Relaxed structures from a DFT study of these cases:
- the reaction Sn* + F* + HCl(g) → SnCl* + HF(g) at a top Sn atom (originally bonded to 5 O and 1 F) on fluorinated rutile SnO2(110), with 9.3 F per nm²
- the reaction SnCl* + 3 F* → Sn vacancy + SnF3Cl(g) at a top Sn atom (originally bonded to 5 O and 1 F) on fluorinated rutile SnO2(110), with 9.3 F per nm²
- the reaction Sn* + 4 F* → Sn vacancy + SnF4(g) at a top Sn atom (originally bonded to 5 O and 1 F) on fluorinated rutile SnO2(110), with 9.3 F per nm²
- the reaction Sn* + 4 F* + HCl(g) → Sn vacancy + SnF3Cl(g) + HF(g) at a top Sn atom (originally bonded to 5 O and 1 F) on fluorinated rutile SnO2(110), with 9.3 F per nm²
- the reaction Sn* + F* + SiCl4(g) → SnCl* + SiFCl3(g) at a top Sn atom (originally bonded to 5 O and 1 F) on fluorinated rutile SnO2(110), with 9.3 F per nm²
- the reaction Sn* + 4 F* + SiCl4(g) → Sn vacancy + SnF3Cl(g) + SiFCl3(g) at a top Sn atom (originally bonded to 5 O and 1 F) on fluorinated rutile SnO2(110), with 9.3 F per nm²
- a top Sn atom (originally bonded to 5 O and 1 F) carrying 1 Cl (the surface has 1 F fewer) on fluorinated rutile SnO2(110), with 9.3 F per nm²

They can include metastable forms and reference structures, such as a clean host or a free molecule. Learned potentials proposed many of the starting structures, and made any amorphous part.

A slab (F24O84Sn48), relaxed in r2SCAN+rVV10 with the first 78 atoms held:
156
Lattice="11.7086 0 0 4.0184 10.9974 0 0 0 35" pbc="T T F"
F 2.622 1.834 6.001
F 5.241 3.667 6.001
F 7.865 5.499 6.001
F 10.487 7.33 6.001
F 13.108 9.16 6
F 4.019 10.996 6
F 7.162 0.92 6.77
F 9.783 2.751 6.77
F 12.404 4.586 6.769
F 3.317 6.419 6.77
F 5.939 8.251 6.77
F 8.559 10.085 6.769
Sn 11.705 0.003 7.896
Sn 2.618 1.837 7.897
Sn 5.239 3.67 7.898
Sn 7.86 5.502 7.898
Sn 10.481 7.336 7.897
Sn 13.102 9.168 7.897
O 9.626 0.187 8.003
O 4.697 1.655 8.011
O 12.247 2.02 8.004
O 7.318 3.487 8.01
O 3.159 3.853 8.006
O 9.939 5.321 8.011
O 5.781 5.686 8.006
O 12.56 7.154 8.012
O 8.402 7.519 8.005
O 3.473 8.987 8.01
O 11.023 9.352 8.005
O 6.094 10.82 8.011
Sn 5.851 0.004 8.1
Sn 8.472 1.837 8.101
Sn 11.093 3.67 8.098
Sn 13.714 5.503 8.1
Sn 4.627 7.336 8.1
Sn 7.248 9.169 8.099
O 7.161 0.921 9.353
O 9.782 2.755 9.352
O 12.402 4.587 9.352
O 3.316 6.42 9.352
O 5.937 8.254 9.352
O 8.558 10.087 9.352
O 11.704 0.006 9.982
O 2.617 1.838 9.983
O 5.239 3.671 9.983
O 7.86 5.503 9.983
O 10.481 7.336 9.983
O 13.102 9.17 9.983
Sn 1.308 0.92 11.277
Sn 3.929 2.753 11.277
Sn 6.55 4.586 11.278
Sn 9.171 6.419 11.278
Sn 11.792 8.252 11.277
Sn 14.413 10.085 11.277
O 9.217 0.772 11.363
Sn 7.162 0.921 11.416
O 5.106 1.071 11.364
O 11.839 2.604 11.364
Sn 9.783 2.753 11.415
O 7.727 2.903 11.363
O 2.751 4.437 11.364
Sn 12.404 4.586 11.414
O 10.348 4.736 11.364
O 5.373 6.27 11.362
Sn 3.317 6.42 11.415
O 12.969 6.569 11.362
O 7.994 8.103 11.363
Sn 5.938 8.252 11.415
O 3.882 8.402 11.363
O 10.614 9.936 11.362
Sn 8.559 10.085 11.415
O 6.503 10.235 11.362
O 11.706 0.004 12.594
O 2.618 1.837 12.595
O 5.239 3.671 12.595
O 7.86 5.504 12.595
O 10.482 7.336 12.595
O 13.102 9.169 12.594
O 7.162 0.921 13.454
O 9.783 2.754 13.453
O 12.404 4.587 13.453
O 3.317 6.42 13.453
O 5.938 8.252 13.454
O 8.559 10.085 13.453
Sn 11.705 0.004 14.632
Sn 2.618 1.837 14.632
Sn 5.239 3.67 14.633
Sn 7.86 5.503 14.633
Sn 10.482 7.336 14.632
Sn 13.103 9.168 14.632
O 9.65 0.154 14.684
O 4.674 1.688 14.685
O 12.271 1.987 14.684
O 7.295 3.521 14.684
O 3.183 3.819 14.685
O 9.916 5.354 14.685
O 5.804 5.652 14.685
O 12.537 7.186 14.684
O 8.426 7.485 14.685
O 3.45 9.02 14.684
O 11.047 9.318 14.685
O 6.071 10.852 14.684
Sn 5.851 0.004 14.772
Sn 8.473 1.837 14.771
Sn 11.093 3.67 14.771
Sn 13.715 5.503 14.771
Sn 4.627 7.336 14.771
Sn 7.248 9.169 14.771
O 7.162 0.921 16.065
O 9.783 2.754 16.065
O 12.404 4.586 16.065
O 3.316 6.419 16.065
O 5.938 8.253 16.065
O 8.559 10.085 16.065
O 11.705 0.004 16.695
O 2.618 1.837 16.695
O 5.239 3.67 16.695
O 7.86 5.503 16.695
O 10.482 7.336 16.695
O 13.103 9.169 16.695
Sn 1.307 0.921 17.947
Sn 3.929 2.754 17.947
Sn 6.55 4.587 17.948
Sn 9.171 6.42 17.947
Sn 11.792 8.252 17.948
Sn 14.413 10.085 17.947
O 9.241 0.738 18.041
O 5.083 1.103 18.041
O 11.862 2.571 18.042
O 7.704 2.936 18.042
O 2.775 4.404 18.042
O 10.325 4.769 18.041
O 5.396 6.237 18.042
O 12.946 6.602 18.041
O 8.017 8.07 18.042
O 3.859 8.435 18.041
O 10.638 9.903 18.041
O 6.48 10.268 18.041
Sn 7.162 0.921 18.151
Sn 9.783 2.754 18.151
Sn 12.404 4.587 18.151
Sn 3.317 6.42 18.151
Sn 5.938 8.252 18.151
Sn 8.559 10.085 18.151
F 11.706 0.004 19.277
F 2.619 1.837 19.277
F 5.24 3.67 19.277
F 7.861 5.503 19.277
F 10.482 7.336 19.277
F 13.103 9.169 19.277
F 7.16 0.92 20.048
F 9.782 2.753 20.048
F 12.403 4.587 20.048
F 3.316 6.42 20.048
F 5.938 8.252 20.048
F 8.559 10.086 20.048

A slab (ClF23O84Sn48), relaxed in r2SCAN+rVV10 with the first 78 atoms held:
156
Lattice="11.7086 0 0 4.0184 10.9974 0 0 0 35" pbc="T T F"
F 2.622 1.834 6.001
F 5.241 3.667 6.001
F 7.865 5.499 6.001
F 10.487 7.33 6.001
F 13.108 9.16 6
F 4.019 10.996 6
F 7.162 0.92 6.77
F 9.783 2.751 6.77
F 12.404 4.586 6.769
F 3.317 6.419 6.77
F 5.939 8.251 6.77
F 8.559 10.085 6.769
Sn 11.705 0.003 7.896
Sn 2.618 1.837 7.897
Sn 5.239 3.67 7.898
Sn 7.86 5.502 7.898
Sn 10.481 7.336 7.897
Sn 13.102 9.168 7.897
O 9.626 0.187 8.003
O 4.697 1.655 8.011
O 12.247 2.02 8.004
O 7.318 3.487 8.01
O 3.159 3.853 8.006
O 9.939 5.321 8.011
O 5.781 5.686 8.006
O 12.56 7.154 8.012
O 8.402 7.519 8.005
O 3.473 8.987 8.01
O 11.023 9.352 8.005
O 6.094 10.82 8.011
Sn 5.851 0.004 8.1
Sn 8.472 1.837 8.101
Sn 11.093 3.67 8.098
Sn 13.714 5.503 8.1
Sn 4.627 7.336 8.1
Sn 7.248 9.169 8.099
O 7.161 0.921 9.353
O 9.782 2.755 9.352
O 12.402 4.587 9.352
O 3.316 6.42 9.352
O 5.937 8.254 9.352
O 8.558 10.087 9.352
O 11.704 0.006 9.982
O 2.617 1.838 9.983
O 5.239 3.671 9.983
O 7.86 5.503 9.983
O 10.481 7.336 9.983
O 13.102 9.17 9.983
Sn 1.308 0.92 11.277
Sn 3.929 2.753 11.277
Sn 6.55 4.586 11.278
Sn 9.171 6.419 11.278
Sn 11.792 8.252 11.277
Sn 14.413 10.085 11.277
O 9.217 0.772 11.363
Sn 7.162 0.921 11.416
O 5.106 1.071 11.364
O 11.839 2.604 11.364
Sn 9.783 2.753 11.415
O 7.727 2.903 11.363
O 2.751 4.437 11.364
Sn 12.404 4.586 11.414
O 10.348 4.736 11.364
O 5.373 6.27 11.362
Sn 3.317 6.42 11.415
O 12.969 6.569 11.362
O 7.994 8.103 11.363
Sn 5.938 8.252 11.415
O 3.882 8.402 11.363
O 10.614 9.936 11.362
Sn 8.559 10.085 11.415
O 6.503 10.235 11.362
O 11.706 0.004 12.594
O 2.618 1.837 12.595
O 5.239 3.671 12.595
O 7.86 5.504 12.595
O 10.482 7.336 12.595
O 13.102 9.169 12.594
O 7.162 0.921 13.459
O 9.778 2.751 13.455
O 12.405 4.587 13.452
O 3.317 6.42 13.453
O 5.937 8.252 13.452
O 8.563 10.088 13.455
Sn 11.705 0.005 14.631
Sn 2.618 1.837 14.631
Sn 5.24 3.67 14.632
Sn 7.86 5.503 14.632
Sn 10.481 7.337 14.631
Sn 13.103 9.168 14.631
O 9.649 0.153 14.687
O 4.674 1.688 14.688
O 12.271 1.987 14.682
O 7.295 3.521 14.687
O 3.183 3.819 14.684
O 9.916 5.354 14.683
O 5.804 5.653 14.684
O 12.537 7.186 14.684
O 8.425 7.485 14.683
O 3.45 9.02 14.684
O 11.047 9.318 14.687
O 6.071 10.852 14.682
Sn 5.855 0.007 14.783
Sn 8.468 1.834 14.783
Sn 11.093 3.67 14.765
Sn 13.715 5.503 14.77
Sn 4.627 7.336 14.771
Sn 7.249 9.17 14.765
O 7.162 0.921 16.089
O 9.786 2.756 16.063
O 12.404 4.586 16.062
O 3.316 6.42 16.065
O 5.938 8.253 16.063
O 8.556 10.083 16.063
O 11.707 0.005 16.693
O 2.616 1.837 16.693
O 5.237 3.673 16.694
O 7.861 5.505 16.693
O 10.481 7.335 16.693
O 13.104 9.167 16.694
Sn 1.307 0.921 17.945
Sn 3.927 2.754 17.943
Sn 6.55 4.588 17.944
Sn 9.171 6.42 17.945
Sn 11.792 8.251 17.943
Sn 14.414 10.085 17.942
O 9.247 0.742 18.035
O 5.077 1.101 18.035
O 11.865 2.573 18.037
O 7.709 2.941 18.035
O 2.775 4.405 18.041
O 10.327 4.772 18.037
O 5.395 6.238 18.041
O 12.947 6.602 18.041
O 8.015 8.068 18.037
O 3.858 8.435 18.041
O 10.633 9.899 18.035
O 6.477 10.267 18.037
Sn 9.787 2.757 18.142
Sn 12.405 4.588 18.148
Sn 3.317 6.42 18.15
Sn 5.937 8.252 18.148
Sn 8.555 10.083 18.143
Sn 7.162 0.921 18.201
F 11.705 0.005 19.275
F 2.618 1.838 19.276
F 5.24 3.669 19.274
F 7.86 5.503 19.276
F 10.482 7.337 19.276
F 13.102 9.171 19.274
F 9.807 2.772 20.041
F 12.406 4.588 20.046
F 3.317 6.42 20.048
F 5.936 8.253 20.046
F 8.534 10.068 20.041
Cl 7.161 0.921 20.511

A slab (F20O84Sn47), relaxed in r2SCAN+rVV10 with the first 78 atoms held:
151
Lattice="11.7086 0 0 4.0184 10.9974 0 0 0 35" pbc="T T F"
F 2.622 1.834 6.001
F 5.241 3.667 6.001
F 7.865 5.499 6.001
F 10.487 7.33 6.001
F 13.108 9.16 6
F 4.019 10.996 6
F 7.162 0.92 6.77
F 9.783 2.751 6.77
F 12.404 4.586 6.769
F 3.317 6.419 6.77
F 5.939 8.251 6.77
F 8.559 10.085 6.769
Sn 11.705 0.003 7.896
Sn 2.618 1.837 7.897
Sn 5.239 3.67 7.898
Sn 7.86 5.502 7.898
Sn 10.481 7.336 7.897
Sn 13.102 9.168 7.897
O 9.626 0.187 8.003
O 4.697 1.655 8.011
O 12.247 2.02 8.004
O 7.318 3.487 8.01
O 3.159 3.853 8.006
O 9.939 5.321 8.011
O 5.781 5.686 8.006
O 12.56 7.154 8.012
O 8.402 7.519 8.005
O 3.473 8.987 8.01
O 11.023 9.352 8.005
O 6.094 10.82 8.011
Sn 5.851 0.004 8.1
Sn 8.472 1.837 8.101
Sn 11.093 3.67 8.098
Sn 13.714 5.503 8.1
Sn 4.627 7.336 8.1
Sn 7.248 9.169 8.099
O 7.161 0.921 9.353
O 9.782 2.755 9.352
O 12.402 4.587 9.352
O 3.316 6.42 9.352
O 5.937 8.254 9.352
O 8.558 10.087 9.352
O 11.704 0.006 9.982
O 2.617 1.838 9.983
O 5.239 3.671 9.983
O 7.86 5.503 9.983
O 10.481 7.336 9.983
O 13.102 9.17 9.983
Sn 1.308 0.92 11.277
Sn 3.929 2.753 11.277
Sn 6.55 4.586 11.278
Sn 9.171 6.419 11.278
Sn 11.792 8.252 11.277
Sn 14.413 10.085 11.277
O 9.217 0.772 11.363
Sn 7.162 0.921 11.416
O 5.106 1.071 11.364
O 11.839 2.604 11.364
Sn 9.783 2.753 11.415
O 7.727 2.903 11.363
O 2.751 4.437 11.364
Sn 12.404 4.586 11.414
O 10.348 4.736 11.364
O 5.373 6.27 11.362
Sn 3.317 6.42 11.415
O 12.969 6.569 11.362
O 7.994 8.103 11.363
Sn 5.938 8.252 11.415
O 3.882 8.402 11.363
O 10.614 9.936 11.362
Sn 8.559 10.085 11.415
O 6.503 10.235 11.362
O 11.706 0.004 12.594
O 2.618 1.837 12.595
O 5.239 3.671 12.595
O 7.86 5.504 12.595
O 10.482 7.336 12.595
O 13.102 9.169 12.594
O 7.161 0.92 13.398
O 9.766 2.742 13.449
O 5.934 8.25 13.435
O 8.598 10.112 13.444
O 12.407 4.59 13.462
O 3.295 6.405 13.459
Sn 2.612 1.847 14.645
Sn 7.853 5.513 14.641
Sn 10.488 7.328 14.645
Sn 4.021 10.992 14.64
O 9.674 0.142 14.694
O 4.653 1.696 14.697
O 12.266 1.98 14.702
O 7.293 3.548 14.695
Sn 5.245 3.662 14.666
Sn 11.082 3.662 14.74
O 3.182 3.829 14.724
O 9.908 5.352 14.702
O 5.792 5.661 14.698
O 12.546 7.182 14.724
Sn 4.611 7.325 14.728
O 8.428 7.495 14.677
O 3.453 9.005 14.698
Sn 7.275 9.188 14.677
Sn 13.097 9.178 14.665
O 11.047 9.296 14.697
O 6.081 10.851 14.677
Sn 5.903 0.041 14.782
Sn 8.428 1.806 14.765
Sn 13.706 5.497 14.808
O 7.167 0.924 16.014
O 9.761 2.739 16.013
O 5.965 8.272 15.983
O 8.559 10.085 16.025
O 12.376 4.567 16.082
O 3.337 6.434 16.094
O 2.596 1.825 16.728
O 7.822 5.582 16.725
O 10.462 7.32 16.728
O 4.076 10.939 16.725
O 5.246 3.678 16.759
O 13.112 9.172 16.759
Sn 1.292 0.93 17.992
Sn 3.93 2.729 18.019
Sn 9.667 2.673 18.017
Sn 6.586 4.566 18.023
Sn 9.174 6.402 17.992
Sn 5.969 8.275 17.963
Sn 11.769 8.263 18.02
Sn 14.406 10.127 18.022
Sn 8.679 10.17 18.029
O 11.776 2.558 18.114
O 2.76 4.403 18.074
O 10.283 4.693 18.114
O 5.439 6.301 18.146
O 12.94 6.589 18.074
O 3.933 8.454 18.146
Sn 12.369 4.562 18.169
Sn 3.31 6.415 18.173
O 8 8.13 18.229
O 6.53 10.232 18.23
O 9.442 0.776 18.418
O 4.857 1.065 18.441
O 7.808 3.113 18.419
O 10.524 9.705 18.44
F 2.436 1.939 19.348
F 5.179 3.775 19.335
F 10.515 7.13 19.348
F 13.18 9.077 19.334
F 7.829 5.689 19.366
F 4.179 10.909 19.365
F 12.359 4.556 20.08
F 3.375 6.461 20.081

A slab (F20O84Sn47), relaxed in r2SCAN+rVV10 with the first 78 atoms held:
151
Lattice="11.7086 0 0 4.0184 10.9974 0 0 0 35" pbc="T T F"
F 2.622 1.834 6.001
F 5.241 3.667 6.001
F 7.865 5.499 6.001
F 10.487 7.33 6.001
F 13.108 9.16 6
F 4.019 10.996 6
F 7.162 0.92 6.77
F 9.783 2.751 6.77
F 12.404 4.586 6.769
F 3.317 6.419 6.77
F 5.939 8.251 6.77
F 8.559 10.085 6.769
Sn 11.705 0.003 7.896
Sn 2.618 1.837 7.897
Sn 5.239 3.67 7.898
Sn 7.86 5.502 7.898
Sn 10.481 7.336 7.897
Sn 13.102 9.168 7.897
O 9.626 0.187 8.003
O 4.697 1.655 8.011
O 12.247 2.02 8.004
O 7.318 3.487 8.01
O 3.159 3.853 8.006
O 9.939 5.321 8.011
O 5.781 5.686 8.006
O 12.56 7.154 8.012
O 8.402 7.519 8.005
O 3.473 8.987 8.01
O 11.023 9.352 8.005
O 6.094 10.82 8.011
Sn 5.851 0.004 8.1
Sn 8.472 1.837 8.101
Sn 11.093 3.67 8.098
Sn 13.714 5.503 8.1
Sn 4.627 7.336 8.1
Sn 7.248 9.169 8.099
O 7.161 0.921 9.353
O 9.782 2.755 9.352
O 12.402 4.587 9.352
O 3.316 6.42 9.352
O 5.937 8.254 9.352
O 8.558 10.087 9.352
O 11.704 0.006 9.982
O 2.617 1.838 9.983
O 5.239 3.671 9.983
O 7.86 5.503 9.983
O 10.481 7.336 9.983
O 13.102 9.17 9.983
Sn 1.308 0.92 11.277
Sn 3.929 2.753 11.277
Sn 6.55 4.586 11.278
Sn 9.171 6.419 11.278
Sn 11.792 8.252 11.277
Sn 14.413 10.085 11.277
O 9.217 0.772 11.363
Sn 7.162 0.921 11.416
O 5.106 1.071 11.364
O 11.839 2.604 11.364
Sn 9.783 2.753 11.415
O 7.727 2.903 11.363
O 2.751 4.437 11.364
Sn 12.404 4.586 11.414
O 10.348 4.736 11.364
O 5.373 6.27 11.362
Sn 3.317 6.42 11.415
O 12.969 6.569 11.362
O 7.994 8.103 11.363
Sn 5.938 8.252 11.415
O 3.882 8.402 11.363
O 10.614 9.936 11.362
Sn 8.559 10.085 11.415
O 6.503 10.235 11.362
O 11.706 0.004 12.594
O 2.618 1.837 12.595
O 5.239 3.671 12.595
O 7.86 5.504 12.595
O 10.482 7.336 12.595
O 13.102 9.169 12.594
O 7.18 0.911 13.397
O 5.931 8.232 13.431
O 8.606 10.101 13.442
O 9.758 2.752 13.45
O 12.402 4.598 13.462
O 3.287 6.412 13.458
Sn 2.618 1.842 14.637
Sn 7.847 5.505 14.64
Sn 10.487 7.329 14.646
O 6.088 10.839 14.643
Sn 0.018 0.002 14.662
O 9.687 0.147 14.716
O 4.666 1.689 14.655
O 12.268 1.985 14.681
O 7.283 3.54 14.705
Sn 5.237 3.653 14.67
Sn 11.083 3.661 14.739
O 3.182 3.836 14.714
O 9.905 5.354 14.718
O 5.783 5.651 14.714
O 12.543 7.188 14.732
Sn 4.605 7.322 14.726
O 8.423 7.49 14.677
O 3.461 9.015 14.717
Sn 7.269 9.179 14.657
Sn 13.102 9.182 14.668
O 11.049 9.298 14.699
Sn 5.909 0.043 14.768
Sn 8.432 1.806 14.769
Sn 13.702 5.499 14.811
O 7.166 0.917 16.013
O 9.764 2.737 16.013
O 5.972 8.261 15.979
O 8.561 10.069 16.012
O 12.364 4.576 16.083
O 3.327 6.455 16.089
O 2.64 1.796 16.673
O 7.809 5.549 16.721
O 10.432 7.363 16.736
O 5.208 3.623 16.786
O 13.113 9.197 16.763
O 4.155 10.973 16.766
Sn 9.678 2.656 18.016
Sn 3.819 2.79 18.05
O 2.72 4.492 18.034
Sn 6.572 4.527 18.018
Sn 9.181 6.348 17.981
Sn 5.961 8.225 17.955
Sn 11.765 8.289 18.024
Sn 8.658 9.985 17.986
Sn 14.446 10.15 18.009
Sn 1.373 0.975 18.095
O 11.77 2.575 18.131
O 10.279 4.68 18.112
O 5.416 6.266 18.147
O 12.908 6.62 18.067
O 3.941 8.458 18.126
F 4.957 0.991 18.161
Sn 12.357 4.573 18.18
Sn 3.274 6.459 18.167
O 7.993 8.024 18.22
O 6.612 10.158 18.249
O 9.446 0.767 18.433
O 7.807 3.077 18.393
O 10.505 9.738 18.485
O 2.634 1.868 19.321
F 5.191 3.69 19.338
F 10.493 7.147 19.335
F 13.187 9.098 19.321
F 7.821 5.633 19.357
F 4.208 10.865 19.377
F 12.331 4.632 20.088
F 3.362 6.509 20.075

A slab (F20O84Sn47), relaxed in r2SCAN+rVV10 with the first 78 atoms held:
151
Lattice="11.7086 0 0 4.0184 10.9974 0 0 0 35" pbc="T T F"
F 2.622 1.834 6.001
F 5.241 3.667 6.001
F 7.865 5.499 6.001
F 10.487 7.33 6.001
F 13.108 9.16 6
F 4.019 10.996 6
F 7.162 0.92 6.77
F 9.783 2.751 6.77
F 12.404 4.586 6.769
F 3.317 6.419 6.77
F 5.939 8.251 6.77
F 8.559 10.085 6.769
Sn 11.705 0.003 7.896
Sn 2.618 1.837 7.897
Sn 5.239 3.67 7.898
Sn 7.86 5.502 7.898
Sn 10.481 7.336 7.897
Sn 13.102 9.168 7.897
O 9.626 0.187 8.003
O 4.697 1.655 8.011
O 12.247 2.02 8.004
O 7.318 3.487 8.01
O 3.159 3.853 8.006
O 9.939 5.321 8.011
O 5.781 5.686 8.006
O 12.56 7.154 8.012
O 8.402 7.519 8.005
O 3.473 8.987 8.01
O 11.023 9.352 8.005
O 6.094 10.82 8.011
Sn 5.851 0.004 8.1
Sn 8.472 1.837 8.101
Sn 11.093 3.67 8.098
Sn 13.714 5.503 8.1
Sn 4.627 7.336 8.1
Sn 7.248 9.169 8.099
O 7.161 0.921 9.353
O 9.782 2.755 9.352
O 12.402 4.587 9.352
O 3.316 6.42 9.352
O 5.937 8.254 9.352
O 8.558 10.087 9.352
O 11.704 0.006 9.982
O 2.617 1.838 9.983
O 5.239 3.671 9.983
O 7.86 5.503 9.983
O 10.481 7.336 9.983
O 13.102 9.17 9.983
Sn 1.308 0.92 11.277
Sn 3.929 2.753 11.277
Sn 6.55 4.586 11.278
Sn 9.171 6.419 11.278
Sn 11.792 8.252 11.277
Sn 14.413 10.085 11.277
O 9.217 0.772 11.363
Sn 7.162 0.921 11.416
O 5.106 1.071 11.364
O 11.839 2.604 11.364
Sn 9.783 2.753 11.415
O 7.727 2.903 11.363
O 2.751 4.437 11.364
Sn 12.404 4.586 11.414
O 10.348 4.736 11.364
O 5.373 6.27 11.362
Sn 3.317 6.42 11.415
O 12.969 6.569 11.362
O 7.994 8.103 11.363
Sn 5.938 8.252 11.415
O 3.882 8.402 11.363
O 10.614 9.936 11.362
Sn 8.559 10.085 11.415
O 6.503 10.235 11.362
O 11.706 0.004 12.594
O 2.618 1.837 12.595
O 5.239 3.671 12.595
O 7.86 5.504 12.595
O 10.482 7.336 12.595
O 13.102 9.169 12.594
O 7.166 0.915 13.395
O 9.785 2.722 13.448
O 5.915 8.259 13.43
O 8.597 10.104 13.443
O 12.412 4.597 13.458
O 3.296 6.405 13.458
Sn 10.482 7.327 14.638
Sn 4.018 10.994 14.64
O 9.668 0.14 14.711
O 4.663 1.683 14.652
Sn 2.63 1.849 14.665
Sn 8.426 1.805 14.749
O 12.278 1.983 14.732
O 7.312 3.547 14.667
Sn 5.252 3.658 14.658
Sn 11.091 3.669 14.72
O 3.181 3.829 14.706
O 9.904 5.343 14.691
Sn 7.856 5.507 14.669
O 5.805 5.669 14.709
O 12.55 7.181 14.72
Sn 4.606 7.323 14.725
O 8.41 7.487 14.675
O 3.443 9.008 14.722
Sn 7.267 9.181 14.655
Sn 13.086 9.173 14.672
O 11.042 9.304 14.67
O 6.079 10.853 14.697
Sn 5.905 0.042 14.775
Sn 13.712 5.496 14.817
O 7.166 0.935 16.012
O 9.761 2.745 16
O 5.951 8.296 15.974
O 8.551 10.073 16.015
O 12.364 4.569 16.081
O 3.352 6.428 16.092
O 5.291 3.641 16.697
O 10.437 7.332 16.676
O 4.036 10.983 16.729
O 2.708 1.799 16.762
O 7.847 5.537 16.811
O 13.037 9.174 16.786
Sn 5.894 8.322 17.947
Sn 1.328 0.947 17.966
Sn 9.834 2.641 17.971
O 13.003 6.538 18.027
Sn 11.773 8.128 18.046
Sn 14.361 10.142 18.015
Sn 8.521 10.168 17.994
O 11.863 2.56 18.088
Sn 4.045 2.738 18.141
O 2.775 4.384 18.053
Sn 6.478 4.628 18.059
O 5.416 6.39 18.13
Sn 9.218 6.419 18.089
O 3.868 8.482 18.14
O 10.292 4.617 18.157
Sn 12.418 4.563 18.177
Sn 3.331 6.378 18.181
O 7.946 8.192 18.24
F 10.523 9.8 18.151
O 6.446 10.248 18.24
F 7.894 3.112 18.305
O 9.386 0.816 18.418
O 4.896 0.964 18.513
O 5.281 3.751 19.325
O 10.498 7.294 19.305
F 13.075 9.148 19.328
F 4.125 10.969 19.332
F 2.466 1.901 19.363
F 7.819 5.588 19.38
F 12.381 4.508 20.085
F 3.353 6.517 20.084

A slab (F20O84Sn47), relaxed in r2SCAN+rVV10 with the first 78 atoms held:
151
Lattice="11.7086 0 0 4.0184 10.9974 0 0 0 35" pbc="T T F"
F 2.622 1.834 6.001
F 5.241 3.667 6.001
F 7.865 5.499 6.001
F 10.487 7.33 6.001
F 13.108 9.16 6
F 4.019 10.996 6
F 7.162 0.92 6.77
F 9.783 2.751 6.77
F 12.404 4.586 6.769
F 3.317 6.419 6.77
F 5.939 8.251 6.77
F 8.559 10.085 6.769
Sn 11.705 0.003 7.896
Sn 2.618 1.837 7.897
Sn 5.239 3.67 7.898
Sn 7.86 5.502 7.898
Sn 10.481 7.336 7.897
Sn 13.102 9.168 7.897
O 9.626 0.187 8.003
O 4.697 1.655 8.011
O 12.247 2.02 8.004
O 7.318 3.487 8.01
O 3.159 3.853 8.006
O 9.939 5.321 8.011
O 5.781 5.686 8.006
O 12.56 7.154 8.012
O 8.402 7.519 8.005
O 3.473 8.987 8.01
O 11.023 9.352 8.005
O 6.094 10.82 8.011
Sn 5.851 0.004 8.1
Sn 8.472 1.837 8.101
Sn 11.093 3.67 8.098
Sn 13.714 5.503 8.1
Sn 4.627 7.336 8.1
Sn 7.248 9.169 8.099
O 7.161 0.921 9.353
O 9.782 2.755 9.352
O 12.402 4.587 9.352
O 3.316 6.42 9.352
O 5.937 8.254 9.352
O 8.558 10.087 9.352
O 11.704 0.006 9.982
O 2.617 1.838 9.983
O 5.239 3.671 9.983
O 7.86 5.503 9.983
O 10.481 7.336 9.983
O 13.102 9.17 9.983
Sn 1.308 0.92 11.277
Sn 3.929 2.753 11.277
Sn 6.55 4.586 11.278
Sn 9.171 6.419 11.278
Sn 11.792 8.252 11.277
Sn 14.413 10.085 11.277
O 9.217 0.772 11.363
Sn 7.162 0.921 11.416
O 5.106 1.071 11.364
O 11.839 2.604 11.364
Sn 9.783 2.753 11.415
O 7.727 2.903 11.363
O 2.751 4.437 11.364
Sn 12.404 4.586 11.414
O 10.348 4.736 11.364
O 5.373 6.27 11.362
Sn 3.317 6.42 11.415
O 12.969 6.569 11.362
O 7.994 8.103 11.363
Sn 5.938 8.252 11.415
O 3.882 8.402 11.363
O 10.614 9.936 11.362
Sn 8.559 10.085 11.415
O 6.503 10.235 11.362
O 11.706 0.004 12.594
O 2.618 1.837 12.595
O 5.239 3.671 12.595
O 7.86 5.504 12.595
O 10.482 7.336 12.595
O 13.102 9.169 12.594
O 7.183 0.912 13.397
O 9.736 2.734 13.446
O 12.403 4.597 13.434
O 8.583 10.085 13.446
O 3.332 6.441 13.458
O 5.932 8.232 13.458
Sn 2.617 1.843 14.634
Sn 7.848 5.504 14.644
Sn 10.488 7.329 14.641
Sn 0.018 0.003 14.667
Sn 5.902 0.037 14.747
O 9.684 0.15 14.724
O 4.662 1.691 14.654
O 12.262 1.992 14.659
O 7.284 3.535 14.705
Sn 5.236 3.653 14.67
Sn 11.067 3.65 14.675
O 3.18 3.84 14.69
O 9.911 5.347 14.69
Sn 2.018 5.516 14.728
O 5.787 5.647 14.741
O 12.547 7.184 14.705
O 8.428 7.482 14.702
O 3.458 9.019 14.74
Sn 7.254 9.168 14.72
Sn 13.102 9.182 14.667
O 11.052 9.294 14.696
O 6.084 10.847 14.668
Sn 8.424 1.801 14.789
Sn 4.63 7.339 14.806
O 7.154 0.91 16.013
O 9.784 2.758 16.026
O 12.363 4.58 15.984
O 8.587 10.085 15.997
O 3.283 6.426 16.087
O 5.97 8.263 16.078
O 2.603 1.865 16.672
O 7.868 5.487 16.723
O 10.493 7.299 16.732
O 0.103 0.044 16.77
O 5.196 3.611 16.786
O 13.096 9.183 16.764
Sn 9.675 2.656 18.029
Sn 6.56 4.543 18.014
Sn 12.353 4.581 17.967
Sn 9.175 6.38 17.984
Sn 11.752 8.299 18.028
Sn 8.658 10 17.973
Sn 14.45 10.134 18.005
Sn 1.41 0.946 18.098
F 4.974 1.016 18.145
Sn 3.827 2.779 18.058
O 2.666 4.476 18.098
O 5.377 6.218 18.07
O 12.868 6.569 18.147
O 8.044 8.047 18.098
O 3.881 8.441 18.056
O 6.645 10.225 18.126
O 11.796 2.632 18.236
O 10.331 4.71 18.243
Sn 3.291 6.46 18.165
Sn 5.961 8.233 18.162
O 9.467 0.768 18.445
O 7.818 3.104 18.417
O 10.512 9.763 18.458
O 2.633 1.883 19.335
F 5.186 3.679 19.341
F 7.815 5.664 19.341
F 13.164 9.088 19.322
F 10.487 7.179 19.356
F 4.221 10.859 19.36
F 3.243 6.421 20.073
F 5.991 8.25 20.071
